Relaxed structures: Fm-3m Pt(111) on R-3 CaSnO3(0001)

4 cells of Pt(111) on 1 of CaSnO3(0001), with [01-1] along [1-210]; the film is strained by −1.1% and −1.1% in the plane and +1.7% along its normal. The learned potential PET-MAD placed the film on the substrate, for up to three pairs of terminations. DFT then relaxed up to 6 Å on each side of the interface, with the rest of the substrate held and the rest of the film rigid, and the same atoms of each slab alone.

The interface (Ca8O24Pt24Sn8), relaxed in r2SCAN+rVV10:
64
Lattice="5.5036 0 0 -2.7518 4.7662 0 0 0 46.08" pbc="T T F"
Ca -2.751 4.766 6.526
O 3.435 0.041 7.193
O 1.07 1.768 7.196
O 3.75 2.955 7.196
Sn 0.001 3.176 8.217
Sn 2.752 1.588 8.432
O -0.977 1.83 9.502
O 1.655 3.001 9.504
O -0.673 4.697 9.505
Ca -2.75 4.765 10.453
Ca 0 3.178 11.331
O 3.876 0.171 12.268
O 0.962 1.324 12.268
O 3.418 3.271 12.268
Sn 2.752 1.589 13.241
Sn 0 0 13.622
O 1.79 0.264 14.595
O 4.38 1.418 14.595
O 2.086 3.084 14.595
Ca 0 3.178 15.532
Ca 2.752 1.589 16.415
O 0.666 1.683 17.352
O -1.628 3.348 17.352
O 0.962 4.502 17.352
Sn 0 0 18.326
Sn 0 3.178 18.706
O -0.666 1.495 19.68
O 1.79 3.442 19.68
O -1.124 4.596 19.68
Ca 2.754 1.588 20.639
Ca -2.746 4.765 21.483
O 3.466 0.069 22.479
O 1.089 1.738 22.48
O 3.727 2.957 22.48
Sn 0.01 3.178 23.554
Sn 2.761 1.589 23.767
O -1.027 1.883 24.808
O 1.654 2.931 24.797
O -0.598 4.722 24.794
Ca 0.008 0.001 25.275
Pt -1.124 2.276 27.836
Pt 0.235 4.662 27.85
Pt 1.629 2.278 27.858
Pt -2.512 4.663 28.019
Pt 4.162 0.806 30.214
Pt 0.027 3.192 30.2
Pt 1.428 0.825 30.255
Pt 2.785 3.171 30.255
Pt -0.2 1.738 32.52
Pt -1.572 4.12 32.537
Pt 1.175 4.118 32.519
Pt 2.557 1.736 32.554
Pt 2.442 0.213 34.821
Pt 5.193 0.213 34.821
Pt 1.066 2.596 34.821
Pt 3.817 2.596 34.821
Pt 1.066 1.007 37.109
Pt 3.818 1.007 37.109
Pt -0.309 3.39 37.109
Pt 2.442 3.39 37.109
Pt -0.313 1.803 39.437
Pt 2.439 1.803 39.437
Pt -1.689 4.186 39.437
Pt 1.063 4.186 39.437

The strained slab of Fm-3m Pt(111) alone (Pt24), relaxed in r2SCAN+rVV10:
24
Lattice="5.5036 0 0 -2.7518 4.7662 0 0 0 25.6" pbc="T T F"
Pt -1.126 2.324 7.052
Pt 1.626 2.324 7.052
Pt -2.502 4.707 7.052
Pt 0.25 4.707 7.052
Pt 1.579 0.779 9.374
Pt 4.331 0.779 9.374
Pt 0.203 3.162 9.374
Pt 2.955 3.162 9.374
Pt 0.117 1.632 11.665
Pt 2.869 1.632 11.665
Pt -1.259 4.015 11.665
Pt 1.493 4.015 11.665
Pt 0.09 0.065 13.943
Pt 2.842 0.065 13.943
Pt -1.286 2.448 13.943
Pt 1.466 2.448 13.943
Pt 1.467 0.859 16.232
Pt 4.218 0.859 16.232
Pt 0.091 3.242 16.232
Pt 2.843 3.242 16.232
Pt 0.088 1.655 18.56
Pt 2.839 1.655 18.56
Pt -1.288 4.039 18.56
Pt 1.463 4.039 18.56
